Relaxed structures from a DFT study of the MnP-type NiSi(010) / 7 O atoms per nm² / MnP-type NiSi(010) junction

They can include metastable forms and reference structures, such as a clean host or a free molecule. Learned potentials proposed many of the starting structures, and made any amorphous part.

The stack (Ni57O4Si57), relaxed in r2SCAN under constraints:
118
Lattice="7.5598 0 0 0.6486 7.5319 0 0 0 37" pbc="T T F"
Si 1.579 0.156 6.5
Si 6.043 0.783 6.5
Ni 2.607 2.285 6.5
Ni 0.377 3.708 6.5
Si 5.684 3.922 6.5
Si 2.587 4.549 6.5
Ni 6.711 6.051 6.5
Ni 4.482 7.474 6.5
Ni 0 0 8.172
Si 4.124 1.502 8.172
Si 1.027 2.13 8.172
Ni 6.333 2.343 8.172
Ni 4.104 3.766 8.172
Si 0.668 5.268 8.172
Si 5.132 5.896 8.172
Ni 2.878 6.109 8.172
Si 1.579 0.156 9.844
Si 6.043 0.783 9.844
Ni 2.607 2.285 9.844
Ni 0.377 3.708 9.844
Si 5.684 3.922 9.844
Si 2.587 4.549 9.844
Ni 6.711 6.051 9.844
Ni 4.482 7.474 9.844
Ni 7.557 0.004 11.51
Si 4.121 1.498 11.518
Si 1.027 2.137 11.513
Ni 6.33 2.348 11.503
Ni 4.102 3.765 11.5
Si 0.667 5.268 11.518
Si 5.13 5.897 11.518
Ni 2.877 6.112 11.511
Si 1.59 0.186 13.158
Si 6.009 0.785 13.163
Ni 2.608 2.279 13.179
Ni 0.384 3.709 13.185
Si 5.686 3.93 13.17
Si 2.577 4.533 13.163
Ni 6.705 6.038 13.179
Ni 4.495 7.477 13.197
Ni 7.534 0.021 14.762
Ni 6.315 2.344 14.826
Ni 4.117 3.757 14.833
Ni 2.884 6.121 14.757
Si 4.108 1.526 14.915
Si 0.992 2.138 14.88
Si 0.693 5.296 14.892
Si 5.13 5.854 14.903
Si 1.634 0.156 16.345
Si 5.99 0.686 16.393
Si 2.631 4.538 16.379
Ni 4.512 7.425 16.382
Ni 2.554 2.231 16.492
Ni 0.48 3.702 16.496
Si 5.789 3.894 16.472
Ni 6.734 5.947 16.462
O 1.481 7.303 17.702
O 3.122 5.276 17.785
O 6.272 1.335 17.882
O 5.017 3.569 17.916
Si 1.392 2.592 18.494
Ni 3.598 2.516 18.99
Ni 7.802 4.48 19.026
Si 0.917 6.788 19.137
Si 5.394 0.911 19.225
Si 2.485 4.696 19.208
Ni 3.332 0.031 19.355
Si 5.537 4.087 19.417
Ni 6.22 6.226 19.418
Ni 1.368 1.036 20.35
Si 7.658 2.787 20.66
Si 4.552 6.061 20.917
Ni 6.773 0.186 21.037
Si 3.391 1.659 21.047
Ni 5.508 2.443 20.973
Ni 3.576 3.981 21.035
Ni 2.29 6.211 20.961
Si 7.609 5.429 21.133
Si 0.864 0.307 22.611
Ni 1.867 2.425 22.579
Si 1.959 4.675 22.628
Ni 3.121 0.049 22.687
Si 5.294 0.937 22.673
Ni 7.247 3.844 22.734
Si 5.026 4.069 22.727
Ni 6.032 6.196 22.688
Ni 6.86 0.152 24.312
Si 3.385 1.645 24.315
Si 0.348 2.249 24.306
Si 4.427 6.032 24.337
Ni 2.169 6.254 24.32
Ni 5.631 2.473 24.365
Ni 3.396 3.904 24.35
Si 7.548 5.424 24.354
Ni 3.13 0.076 26.002
Si 0.876 0.29 26.002
Si 5.339 0.917 26.002
Ni 1.903 2.419 26.002
Ni 7.234 3.842 26.002
Si 4.98 4.056 26.002
Si 1.884 4.683 26.002
Ni 6.007 6.185 26.002
Ni 6.856 0.134 27.674
Si 3.42 1.636 27.674
Si 0.324 2.264 27.674
Ni 5.63 2.477 27.674
Ni 3.401 3.9 27.674
Si 7.524 5.402 27.674
Si 4.428 6.03 27.674
Ni 2.174 6.243 27.674
Ni 3.13 0.076 29.346
Si 0.876 0.29 29.346
Si 5.339 0.917 29.346
Ni 1.903 2.419 29.346
Ni 7.234 3.842 29.346
Si 4.98 4.056 29.346
Si 1.884 4.683 29.346
Ni 6.007 6.185 29.346

The stack (Ni56O4Si56), relaxed in r2SCAN under constraints:
116
Lattice="7.5598 0 0 0.6486 7.5319 0 0 0 37" pbc="T T F"
Si 1.579 0.156 6.5
Si 6.043 0.783 6.5
Ni 2.607 2.285 6.5
Ni 0.377 3.708 6.5
Si 5.684 3.922 6.5
Si 2.587 4.549 6.5
Ni 6.711 6.051 6.5
Ni 4.482 7.474 6.5
Ni 0 0 8.172
Si 4.124 1.502 8.172
Si 1.027 2.13 8.172
Ni 6.333 2.343 8.172
Ni 4.104 3.766 8.172
Si 0.668 5.268 8.172
Si 5.132 5.896 8.172
Ni 2.878 6.109 8.172
Si 1.579 0.156 9.844
Si 6.043 0.783 9.844
Ni 2.607 2.285 9.844
Ni 0.377 3.708 9.844
Si 5.684 3.922 9.844
Si 2.587 4.549 9.844
Ni 6.711 6.051 9.844
Ni 4.482 7.474 9.844
Si 4.12 1.503 11.515
Si 1.029 2.131 11.517
Ni 6.332 2.346 11.506
Ni 4.102 3.768 11.509
Si 0.67 5.262 11.514
Si 5.13 5.904 11.518
Ni 2.874 6.114 11.518
Ni 8.206 7.53 11.506
Si 1.57 0.181 13.174
Si 6.024 0.771 13.154
Ni 2.602 2.274 13.199
Ni 0.391 3.702 13.189
Si 5.7 3.927 13.158
Si 2.57 4.535 13.165
Ni 6.718 6.04 13.177
Ni 4.484 7.488 13.192
Ni 7.532 0.009 14.83
Ni 6.34 2.319 14.805
Ni 4.113 3.754 14.815
Ni 2.868 6.101 14.782
Si 4.078 1.532 14.935
Si 1.022 2.189 14.948
Si 0.692 5.288 14.911
Si 5.125 5.899 14.852
Si 1.642 0.163 16.317
Si 5.846 3.955 16.261
Si 5.987 0.722 16.411
Ni 4.534 7.431 16.42
Si 2.687 4.438 16.475
Ni 2.572 2.186 16.61
Ni 0.495 3.806 16.589
Ni 6.709 6.026 16.553
O 3.433 5.332 17.662
O 1.719 7.372 17.925
O 6.217 1.346 17.953
O 5.345 3.705 17.96
Si 0.584 5.962 18.418
Si 4.83 5.308 18.497
Si 6.842 2.772 18.578
Ni 3.863 1.946 18.845
Ni 1.439 3.244 18.802
Ni 6.074 7.065 18.839
Si 1.812 1.068 18.981
Ni 1.806 5.171 20.193
Si 3.337 3.507 20.418
Si 3.883 0.4 20.462
Ni 0.271 1.814 20.632
Si 7.553 7.221 20.61
Ni 5.618 3.249 20.692
Ni 4.454 5.672 20.657
Si 7.678 4.026 20.761
Ni 2.305 7.307 20.87
Ni 4.026 1.997 22.235
Si 6.281 1.711 22.291
Ni 1.82 3.473 22.271
Si 5.91 4.902 22.292
Si 2.856 5.568 22.304
Ni 0.557 5.773 22.347
Ni 5.899 7.162 22.308
Si 1.859 1.275 22.401
Ni 2.204 7.144 23.947
Si 3.766 0.457 23.954
Ni 0.3 1.951 23.99
Ni 5.644 3.347 23.96
Si 3.394 3.574 23.953
Si 7.84 4.202 23.974
Ni 4.423 5.702 23.975
Si 7.496 7.337 23.965
Si 1.828 1.162 25.636
Si 6.292 1.789 25.636
Ni 4.038 2.002 25.636
Ni 1.809 3.425 25.636
Si 5.932 4.928 25.636
Si 2.836 5.555 25.636
Ni 0.582 5.768 25.636
Ni 5.913 7.191 25.636
Si 3.748 0.442 27.308
Ni 0.311 1.944 27.308
Ni 5.642 3.367 27.308
Si 3.388 3.581 27.308
Si 7.852 4.208 27.308
Ni 4.415 5.71 27.308
Ni 2.186 7.133 27.308
Si 7.492 7.347 27.308
Si 1.828 1.162 28.98
Si 6.292 1.789 28.98
Ni 4.038 2.002 28.98
Ni 1.809 3.425 28.98
Si 5.932 4.928 28.98
Si 2.836 5.555 28.98
Ni 0.582 5.768 28.98
Ni 5.913 7.191 28.98

The stack (Ni56O4Si56), relaxed in r2SCAN under constraints:
116
Lattice="7.5598 0 0 0.6486 7.5319 0 0 0 37" pbc="T T F"
Si 1.579 0.156 6.5
Si 6.043 0.783 6.5
Ni 2.607 2.285 6.5
Ni 0.377 3.708 6.5
Si 5.684 3.922 6.5
Si 2.587 4.549 6.5
Ni 6.711 6.051 6.5
Ni 4.482 7.474 6.5
Ni 0 0 8.172
Si 4.124 1.502 8.172
Si 1.027 2.13 8.172
Ni 6.333 2.343 8.172
Ni 4.104 3.766 8.172
Si 0.668 5.268 8.172
Si 5.132 5.896 8.172
Ni 2.878 6.109 8.172
Si 1.579 0.156 9.844
Si 6.043 0.783 9.844
Ni 2.607 2.285 9.844
Ni 0.377 3.708 9.844
Si 5.684 3.922 9.844
Si 2.587 4.549 9.844
Ni 6.711 6.051 9.844
Ni 4.482 7.474 9.844
Ni 7.549 0.004 11.512
Si 4.135 1.512 11.492
Si 1.017 2.135 11.499
Ni 6.33 2.354 11.517
Ni 4.097 3.767 11.5
Si 0.679 5.263 11.513
Si 5.139 5.873 11.509
Ni 2.876 6.104 11.531
Ni 4.502 7.468 13.108
Si 1.572 0.167 13.164
Si 6.024 0.777 13.195
Ni 2.59 2.278 13.162
Ni 0.391 3.732 13.197
Si 5.664 3.915 13.203
Si 2.621 4.531 13.224
Ni 6.721 6.014 13.166
Si 0.933 2.102 14.741
Ni 2.909 6.19 14.741
Si 4.122 1.501 14.76
Si 5.15 5.823 14.83
Ni 8.17 7.503 14.81
Ni 6.295 2.368 14.871
Ni 4.07 3.782 14.901
Si 0.796 5.252 14.916
O 1.649 1.805 16.232
Si 1.797 0.133 16.38
Ni 6.791 6.043 16.402
Ni 4.672 7.408 16.355
Si 6.176 0.786 16.638
Ni 0.452 3.813 16.581
Si 5.748 4.069 16.631
Ni 4.397 2.333 16.9
Si 2.783 4.001 17.115
O 3.646 5.333 17.648
O 7.135 1.599 17.716
O 1.86 7.204 17.798
Ni 4.619 0.445 18.848
Ni 6.591 5.606 18.903
Ni 2.512 2.012 19.017
Ni 1.183 4.157 18.965
Si 4.347 5.903 19.018
Si 1.176 6.408 19.039
Si 0.217 2.108 19.119
Si 4.696 2.732 19.058
Si 3.073 0.363 20.524
Si 6.786 7.244 20.485
Si 2.729 3.534 20.593
Si 7.154 4.096 20.571
Ni 4.926 4.351 20.627
Ni 0.815 0.542 20.683
Ni 6.13 1.95 20.695
Ni 2.688 5.769 20.663
Ni 6.531 5.69 22.242
Ni 4.644 0.483 22.268
Ni 2.437 1.924 22.273
Si 7.74 2.147 22.302
Si 4.613 2.763 22.29
Ni 1.189 4.251 22.28
Si 4.283 5.925 22.285
Si 1.144 6.513 22.294
Si 3.071 0.343 23.937
Ni 0.814 0.554 23.94
Ni 6.141 1.976 23.944
Si 2.712 3.479 23.942
Si 7.167 4.113 23.94
Ni 2.69 5.744 23.939
Si 6.809 7.238 23.933
Ni 4.918 4.329 23.953
Ni 4.648 0.495 25.609
Ni 2.419 1.918 25.609
Si 7.725 2.132 25.609
Si 4.629 2.759 25.609
Ni 1.192 4.261 25.609
Ni 6.523 5.684 25.609
Si 4.269 5.898 25.609
Si 1.173 6.525 25.609
Si 3.069 0.34 27.281
Ni 0.815 0.553 27.281
Ni 6.146 1.976 27.281
Si 2.709 3.479 27.281
Si 7.173 4.106 27.281
Ni 4.919 4.319 27.281
Ni 2.69 5.742 27.281
Si 6.813 7.245 27.281
Ni 4.648 0.495 28.953
Ni 2.419 1.918 28.953
Si 7.725 2.132 28.953
Si 4.629 2.759 28.953
Ni 1.192 4.261 28.953
Ni 6.523 5.684 28.953
Si 4.269 5.898 28.953
Si 1.173 6.525 28.953

The stack (Ni56O4Si56), relaxed in r2SCAN under constraints:
116
Lattice="7.5598 0 0 0.6486 7.5319 0 0 0 37" pbc="T T F"
Si 1.579 0.156 6.5
Si 6.043 0.783 6.5
Ni 2.607 2.285 6.5
Ni 0.377 3.708 6.5
Si 5.684 3.922 6.5
Si 2.587 4.549 6.5
Ni 6.711 6.051 6.5
Ni 4.482 7.474 6.5
Ni 0 0 8.172
Si 4.124 1.502 8.172
Si 1.027 2.13 8.172
Ni 6.333 2.343 8.172
Ni 4.104 3.766 8.172
Si 0.668 5.268 8.172
Si 5.132 5.896 8.172
Ni 2.878 6.109 8.172
Si 1.579 0.156 9.844
Si 6.043 0.783 9.844
Ni 2.607 2.285 9.844
Ni 0.377 3.708 9.844
Si 5.684 3.922 9.844
Si 2.587 4.549 9.844
Ni 6.711 6.051 9.844
Ni 4.482 7.474 9.844
Ni 7.556 0 11.507
Si 4.121 1.499 11.518
Si 1.029 2.133 11.515
Ni 6.333 2.346 11.513
Ni 4.101 3.766 11.507
Si 0.665 5.265 11.518
Si 5.133 5.899 11.515
Ni 2.877 6.112 11.513
Si 1.584 0.179 13.155
Si 6.026 0.773 13.162
Ni 2.606 2.277 13.192
Ni 0.387 3.708 13.192
Si 5.688 3.945 13.155
Si 2.571 4.539 13.162
Ni 6.71 6.043 13.192
Ni 4.491 7.474 13.192
Ni 6.332 2.36 14.78
Ni 4.12 3.762 14.819
Ni 2.876 6.126 14.78
Ni 0.665 7.528 14.819
Si 4.07 1.515 14.915
Si 1.032 2.121 14.93
Si 0.614 5.281 14.915
Si 5.137 5.887 14.93
Si 5.994 0.719 16.263
Si 2.538 4.485 16.263
Si 1.661 0.167 16.421
Si 5.765 3.933 16.421
Ni 0.425 3.65 16.503
Ni 4.529 7.416 16.503
Ni 2.629 2.243 16.628
Ni 6.733 6.009 16.628
O 6.069 1.399 17.785
O 2.614 5.165 17.785
O 0.954 0.021 17.971
O 5.058 3.787 17.971
Si 3.807 2.75 18.58
Si 7.911 6.516 18.58
Si 5.086 0.195 18.651
Si 1.63 3.961 18.651
Ni 2.858 0.524 18.779
Ni 0.347 1.911 18.818
Ni 6.962 4.29 18.779
Ni 4.452 5.676 18.818
Ni 6.529 0.235 20.493
Ni 4.346 1.702 20.492
Si 1.983 1.894 20.46
Si 6.556 2.576 20.474
Ni 3.074 4.001 20.493
Ni 0.891 5.468 20.492
Si 6.087 5.66 20.46
Si 3.1 6.342 20.474
Si 4.955 0.096 22.14
Si 4.612 3.261 22.12
Si 1.5 3.862 22.14
Si 1.157 7.027 22.12
Ni 2.705 0.343 22.166
Ni 0.455 1.748 22.179
Ni 6.81 4.109 22.166
Ni 4.56 5.514 22.179
Ni 6.534 0.267 23.811
Ni 4.312 1.698 23.8
Si 2.057 1.92 23.821
Si 6.503 2.536 23.82
Ni 3.079 4.033 23.811
Ni 0.857 5.464 23.8
Si 6.161 5.686 23.821
Si 3.047 6.302 23.82
Si 4.953 0.119 25.477
Ni 2.699 0.332 25.477
Ni 0.47 1.755 25.477
Si 4.593 3.257 25.477
Si 1.497 3.885 25.477
Ni 6.803 4.098 25.477
Ni 4.574 5.521 25.477
Si 1.138 7.023 25.477
Ni 6.532 0.274 27.149
Ni 4.303 1.697 27.149
Si 2.049 1.911 27.149
Si 6.513 2.538 27.149
Ni 3.077 4.04 27.149
Ni 0.847 5.463 27.149
Si 6.153 5.677 27.149
Si 3.057 6.304 27.149
Si 4.953 0.119 28.821
Ni 2.699 0.332 28.821
Ni 0.47 1.755 28.821
Si 4.593 3.257 28.821
Si 1.497 3.885 28.821
Ni 6.803 4.098 28.821
Ni 4.574 5.521 28.821
Si 1.138 7.023 28.821

The stack (Ni57O4Si57), relaxed in r2SCAN under constraints:
118
Lattice="7.5598 0 0 0.6486 7.5319 0 0 0 37" pbc="T T F"
Si 1.579 0.156 6.5
Si 6.043 0.783 6.5
Ni 2.607 2.285 6.5
Ni 0.377 3.708 6.5
Si 5.684 3.922 6.5
Si 2.587 4.549 6.5
Ni 6.711 6.051 6.5
Ni 4.482 7.474 6.5
Ni 0 0 8.172
Si 4.124 1.502 8.172
Si 1.027 2.13 8.172
Ni 6.333 2.343 8.172
Ni 4.104 3.766 8.172
Si 0.668 5.268 8.172
Si 5.132 5.896 8.172
Ni 2.878 6.109 8.172
Si 1.579 0.156 9.844
Si 6.043 0.783 9.844
Ni 2.607 2.285 9.844
Ni 0.377 3.708 9.844
Si 5.684 3.922 9.844
Si 2.587 4.549 9.844
Ni 6.711 6.051 9.844
Ni 4.482 7.474 9.844
Ni 0.003 0.001 11.495
Si 4.085 1.513 11.539
Si 1.036 2.128 11.525
Ni 6.341 2.335 11.492
Ni 4.1 3.771 11.52
Si 0.685 5.24 11.521
Si 5.113 5.909 11.498
Ni 2.864 6.119 11.523
Si 5.744 3.926 13.118
Ni 6.74 6.057 13.091
Si 1.552 0.166 13.205
Si 6.02 0.789 13.166
Ni 0.392 3.678 13.215
Si 2.577 4.542 13.164
Ni 4.472 7.483 13.197
Ni 2.553 2.265 13.259
Ni 4.201 3.774 14.71
Si 4.087 1.574 14.833
Ni 6.23 2.324 14.85
Si 5.152 5.798 14.751
Ni 2.879 6.109 14.754
Ni 8.164 7.48 14.82
Si 0.827 2.02 15.037
Si 7.922 5.287 14.98
Ni 1.973 3.833 15.327
Ni 4.556 7.401 16.185
Si 6.059 0.654 16.455
Si 2.253 7.492 16.479
Ni 6.454 5.935 16.592
Ni 7.405 3.785 16.658
Si 5.126 4.016 16.798
Ni 1.453 2.164 17.254
Si 2.053 4.592 17.369
Si 3.423 1.358 17.569
O 1.725 6.352 17.719
O 3.73 4.851 17.769
O 6.748 1.009 17.919
O 4.635 2.633 17.85
Si 7.589 1.632 19.217
Ni 1.023 3.747 19.208
Ni 6.468 5.198 19.224
Si 4.251 5.435 19.316
Si 0.997 6.024 19.278
Ni 5.092 7.521 19.292
Ni 2.284 1.465 19.491
Si 4.479 2.275 19.559
Si 6.642 6.773 20.846
Ni 0.633 0.084 20.873
Si 2.54 3.118 20.922
Si 7.034 3.636 20.859
Ni 2.526 5.316 20.888
Si 3.543 7.368 20.908
Ni 6.027 1.498 20.956
Ni 4.8 3.918 20.965
Ni 2.281 1.476 22.545
Ni 4.497 0.028 22.582
Si 7.591 1.687 22.587
Si 4.486 2.302 22.597
Ni 1.039 3.821 22.601
Ni 6.382 5.232 22.568
Si 4.113 5.458 22.597
Si 1.009 6.085 22.573
Ni 0.665 0.108 24.248
Si 2.561 3.024 24.239
Si 6.669 6.787 24.24
Si 3.564 7.43 24.244
Ni 5.998 1.523 24.251
Si 7.019 3.655 24.251
Ni 4.768 3.873 24.255
Ni 2.537 5.297 24.26
Ni 4.5 0.044 25.916
Ni 2.271 1.467 25.916
Si 7.577 1.68 25.916
Si 4.481 2.308 25.916
Ni 1.045 3.81 25.916
Ni 6.375 5.233 25.916
Si 4.122 5.446 25.916
Si 1.025 6.074 25.916
Ni 0.667 0.102 27.588
Ni 5.998 1.525 27.588
Si 2.562 3.027 27.588
Si 7.025 3.655 27.588
Ni 4.771 3.868 27.588
Ni 2.542 5.291 27.588
Si 6.666 6.793 27.588
Si 3.569 7.42 27.588
Ni 4.5 0.044 29.26
Ni 2.271 1.467 29.26
Si 7.577 1.68 29.26
Si 4.481 2.308 29.26
Ni 1.045 3.81 29.26
Ni 6.375 5.233 29.26
Si 4.122 5.446 29.26
Si 1.025 6.074 29.26

The stack (Ni59O4Si59), relaxed in r2SCAN under constraints:
122
Lattice="7.5598 0 0 0.6486 7.5319 0 0 0 37" pbc="T T F"
Si 1.579 0.156 6.5
Si 6.043 0.783 6.5
Ni 2.607 2.285 6.5
Ni 0.377 3.708 6.5
Si 5.684 3.922 6.5
Si 2.587 4.549 6.5
Ni 6.711 6.051 6.5
Ni 4.482 7.474 6.5
Ni 0 0 8.172
Si 4.124 1.502 8.172
Si 1.027 2.13 8.172
Ni 6.333 2.343 8.172
Ni 4.104 3.766 8.172
Si 0.668 5.268 8.172
Si 5.132 5.896 8.172
Ni 2.878 6.109 8.172
Si 1.579 0.156 9.844
Si 6.043 0.783 9.844
Ni 2.607 2.285 9.844
Ni 0.377 3.708 9.844
Si 5.684 3.922 9.844
Si 2.587 4.549 9.844
Ni 6.711 6.051 9.844
Ni 4.482 7.474 9.844
Ni 7.549 0.005 11.521
Si 4.126 1.506 11.507
Si 1.024 2.128 11.502
Ni 6.325 2.35 11.502
Ni 4.105 3.773 11.518
Si 0.654 5.281 11.514
Si 5.144 5.895 11.526
Ni 2.883 6.111 11.498
Si 1.603 0.163 13.139
Ni 0.374 3.695 13.146
Si 6.017 0.792 13.18
Ni 2.609 2.287 13.166
Si 5.684 3.935 13.192
Si 2.578 4.556 13.167
Ni 6.684 6.042 13.238
Ni 4.492 7.48 13.177
Ni 8.204 7.502 14.744
Si 0.992 2.088 14.815
Ni 4.11 3.778 14.835
Si 0.697 5.226 14.829
Ni 2.851 6.148 14.837
Si 4.114 1.516 14.878
Ni 6.327 2.34 14.864
Si 5.061 5.967 14.96
Ni 2.547 2.256 16.37
Si 2.602 4.49 16.382
Ni 6.758 5.971 16.378
Si 1.555 0.163 16.494
Si 6.118 0.69 16.453
Ni 0.386 3.655 16.512
Si 5.689 3.869 16.51
Ni 3.92 0.139 16.632
O 5.015 3.25 17.896
O 3.059 5.073 17.856
Ni 8.039 7.382 18.109
Si 7.86 5.193 18.213
Si 0.226 1.993 18.265
Ni 2.293 0.96 18.529
Si 4.492 1.778 18.507
Ni 1.71 3.526 18.645
O 4.91 6.366 18.946
Si 3.284 6.185 19.099
O 6.755 4.861 19.485
Si 6.249 6.537 19.885
Ni 6.302 1.188 20.034
Si 2.739 2.369 20.336
Ni 1.602 7.137 20.305
Si 7.231 3.347 20.373
Ni 4.89 3.25 20.538
Ni 2.671 4.664 20.682
Si 0.204 1.094 21.925
Si 4.423 5.005 21.947
Si 4.713 1.655 21.999
Ni 1.186 3.259 22.042
Si 1.161 5.647 21.976
Ni 5.561 6.99 22.03
Ni 2.476 0.926 22.06
Ni 6.623 4.657 22.222
Si 2.782 2.508 23.634
Ni 2.772 4.779 23.57
Si 3.835 6.885 23.595
Ni 6.236 0.991 23.698
Si 7.238 3.045 23.702
Ni 4.969 3.301 23.663
Si 6.961 6.291 23.721
Ni 1.573 7.126 23.707
Ni 2.518 0.927 25.32
Si 0.262 1.147 25.349
Si 4.7 1.766 25.326
Ni 1.29 3.267 25.328
Ni 6.606 4.688 25.308
Si 4.333 4.904 25.283
Si 1.29 5.521 25.314
Ni 5.374 7.033 25.322
Ni 6.229 0.983 26.987
Si 2.793 2.486 26.987
Si 7.256 3.113 26.987
Ni 5.003 3.326 26.987
Ni 2.773 4.749 26.987
Si 6.897 6.252 26.987
Si 3.801 6.879 26.987
Ni 1.547 7.092 26.987
Ni 2.502 0.926 28.659
Si 0.249 1.139 28.659
Si 4.712 1.766 28.659
Ni 1.276 3.269 28.659
Ni 6.606 4.691 28.659
Si 4.353 4.905 28.659
Si 1.257 5.532 28.659
Ni 5.38 7.035 28.659
Ni 6.229 0.983 30.331
Si 2.793 2.486 30.331
Si 7.256 3.113 30.331
Ni 5.003 3.326 30.331
Ni 2.773 4.749 30.331
Si 6.897 6.252 30.331
Si 3.801 6.879 30.331
Ni 1.547 7.092 30.331

One of the parted halves (Ni28O4Si28), relaxed in r2SCAN with the first 24 atoms held:
60
Lattice="7.5598 0 0 0.6486 7.5319 0 0 0 37" pbc="T T F"
Ni 3.111 0.711 25.507
Si 7.234 2.213 25.507
Si 4.138 2.841 25.507
Ni 1.884 3.054 25.507
Ni 7.215 4.477 25.507
Si 3.779 5.979 25.507
Si 0.683 6.607 25.507
Ni 5.989 6.82 25.507
Ni 6.944 0.653 27.179
Si 4.69 0.867 27.179
Si 1.594 1.494 27.179
Ni 5.717 2.996 27.179
Ni 3.488 4.419 27.179
Si 1.235 4.633 27.179
Si 5.698 5.26 27.179
Ni 2.262 6.762 27.179
Ni 3.111 0.711 28.851
Si 7.234 2.213 28.851
Si 4.138 2.841 28.851
Ni 1.884 3.054 28.851
Ni 7.215 4.477 28.851
Si 3.779 5.979 28.851
Si 0.683 6.607 28.851
Ni 5.989 6.82 28.851
O 5.986 2.758 17.57
O 7.507 0.597 17.711
O 4.102 4.751 17.799
O 3.363 2.29 18.073
Si 4.627 3.279 18.376
Si 7.196 2.06 18.523
Si 8.14 6.809 18.766
Ni 1.714 2.924 18.894
Si 3.946 5.957 18.941
Ni 3.039 0.69 19.021
Ni 7.298 4.608 18.951
Ni 5.961 6.872 19.241
Ni 2.227 6.69 20.353
Ni 5.703 2.966 20.463
Si 1.284 4.534 20.47
Ni 6.942 0.693 20.583
Si 4.676 0.952 20.559
Si 1.52 1.463 20.555
Si 5.724 5.175 20.552
Ni 3.521 4.421 20.683
Si 0.711 6.588 22.118
Ni 3.094 0.723 22.191
Si 7.234 2.238 22.189
Si 4.155 2.816 22.183
Ni 1.889 3.048 22.203
Ni 7.235 4.474 22.183
Si 3.782 6.026 22.192
Ni 5.995 6.817 22.176
Ni 6.954 0.644 23.823
Si 4.701 0.857 23.842
Si 1.584 1.492 23.85
Ni 3.497 4.424 23.822
Si 1.243 4.642 23.843
Si 5.708 5.265 23.84
Ni 2.258 6.761 23.842
Ni 5.722 2.997 23.862

One of the parted halves (Ni28O4Si28), relaxed in r2SCAN with the first 24 atoms held:
60
Lattice="7.5598 0 0 0.6486 7.5319 0 0 0 37" pbc="T T F"
Si 1.579 0.156 6.5
Si 6.043 0.783 6.5
Ni 2.607 2.285 6.5
Ni 0.377 3.708 6.5
Si 5.684 3.922 6.5
Si 2.587 4.549 6.5
Ni 6.711 6.051 6.5
Ni 4.482 7.474 6.5
Ni 0 0 8.172
Si 4.124 1.502 8.172
Si 1.027 2.13 8.172
Ni 6.333 2.343 8.172
Ni 4.104 3.766 8.172
Si 0.668 5.268 8.172
Si 5.132 5.896 8.172
Ni 2.878 6.109 8.172
Si 1.579 0.156 9.844
Si 6.043 0.783 9.844
Ni 2.607 2.285 9.844
Ni 0.377 3.708 9.844
Si 5.684 3.922 9.844
Si 2.587 4.549 9.844
Ni 6.711 6.051 9.844
Ni 4.482 7.474 9.844
Ni 7.555 -0.001 11.489
Si 4.134 1.505 11.501
Si 1.017 2.139 11.509
Ni 6.324 2.352 11.528
Ni 4.108 3.768 11.509
Si 0.658 5.263 11.511
Si 5.123 5.886 11.508
Ni 2.869 6.105 11.529
Ni 4.478 7.48 13.148
Si 1.562 0.18 13.168
Si 6.044 0.758 13.162
Ni 2.624 2.273 13.161
Ni 0.372 3.711 13.175
Si 5.656 3.941 13.233
Si 2.585 4.502 13.159
Ni 6.692 6.054 13.167
Ni 2.846 6.107 14.667
Si 4.199 1.533 14.796
Si 1.043 2.044 14.793
Ni 6.337 2.304 14.766
Si 0.643 5.354 14.798
Ni 0.016 0.03 14.891
Si 5.082 5.996 14.881
Ni 4.14 3.838 14.998
Ni 0.406 3.657 16.109
Ni 2.68 2.306 16.33
Si 2.422 4.571 16.409
Ni 6.629 5.919 16.399
Ni 4.006 0.072 16.459
Si 5.787 3.717 16.584
Si 6.086 0.932 16.828
Si 1.741 7.249 16.977
O 2.357 0.706 17.28
O 5.773 2.396 17.637
O 2.269 5.776 17.551
O 7.295 0.236 17.786

One of the parted halves (Ni28OSi28), relaxed in r2SCAN with the first 24 atoms held:
57
Lattice="7.5598 0 0 0.6486 7.5319 0 0 0 37" pbc="T T F"
Si 1.579 0.156 6.5
Si 6.043 0.783 6.5
Ni 2.607 2.285 6.5
Ni 0.377 3.708 6.5
Si 5.684 3.922 6.5
Si 2.587 4.549 6.5
Ni 6.711 6.051 6.5
Ni 4.482 7.474 6.5
Ni 0 0 8.172
Si 4.124 1.502 8.172
Si 1.027 2.13 8.172
Ni 6.333 2.343 8.172
Ni 4.104 3.766 8.172
Si 0.668 5.268 8.172
Si 5.132 5.896 8.172
Ni 2.878 6.109 8.172
Si 1.579 0.156 9.844
Si 6.043 0.783 9.844
Ni 2.607 2.285 9.844
Ni 0.377 3.708 9.844
Si 5.684 3.922 9.844
Si 2.587 4.549 9.844
Ni 6.711 6.051 9.844
Ni 4.482 7.474 9.844
Ni 0.002 0.011 11.531
Si 4.128 1.504 11.507
Si 1.022 2.136 11.503
Ni 6.324 2.354 11.502
Ni 4.1 3.775 11.526
Si 0.681 5.279 11.502
Si 5.123 5.888 11.497
Ni 2.881 6.113 11.5
Si 1.635 0.16 13.146
Ni 2.615 2.301 13.149
Ni 0.383 3.715 13.147
Ni 6.69 6.044 13.136
Si 6.009 0.794 13.167
Si 5.697 3.919 13.197
Si 2.582 4.591 13.219
Ni 4.493 7.464 13.188
Ni 0.004 0 14.659
Si 4.147 1.513 14.848
Si 1.017 2.12 14.8
Ni 4.099 3.772 14.811
Si 0.657 5.296 14.822
Ni 6.329 2.279 14.882
Si 5.07 5.892 14.857
Ni 2.828 6.155 14.974
Ni 2.643 2.267 16.312
Ni 0.381 3.677 16.311
Ni 6.672 5.941 16.326
Si 5.699 3.905 16.447
Ni 4.586 7.509 16.425
Si 1.52 0.323 16.522
Si 6.291 0.636 16.534
Si 2.486 4.486 16.473
O 0.128 0.404 17.506
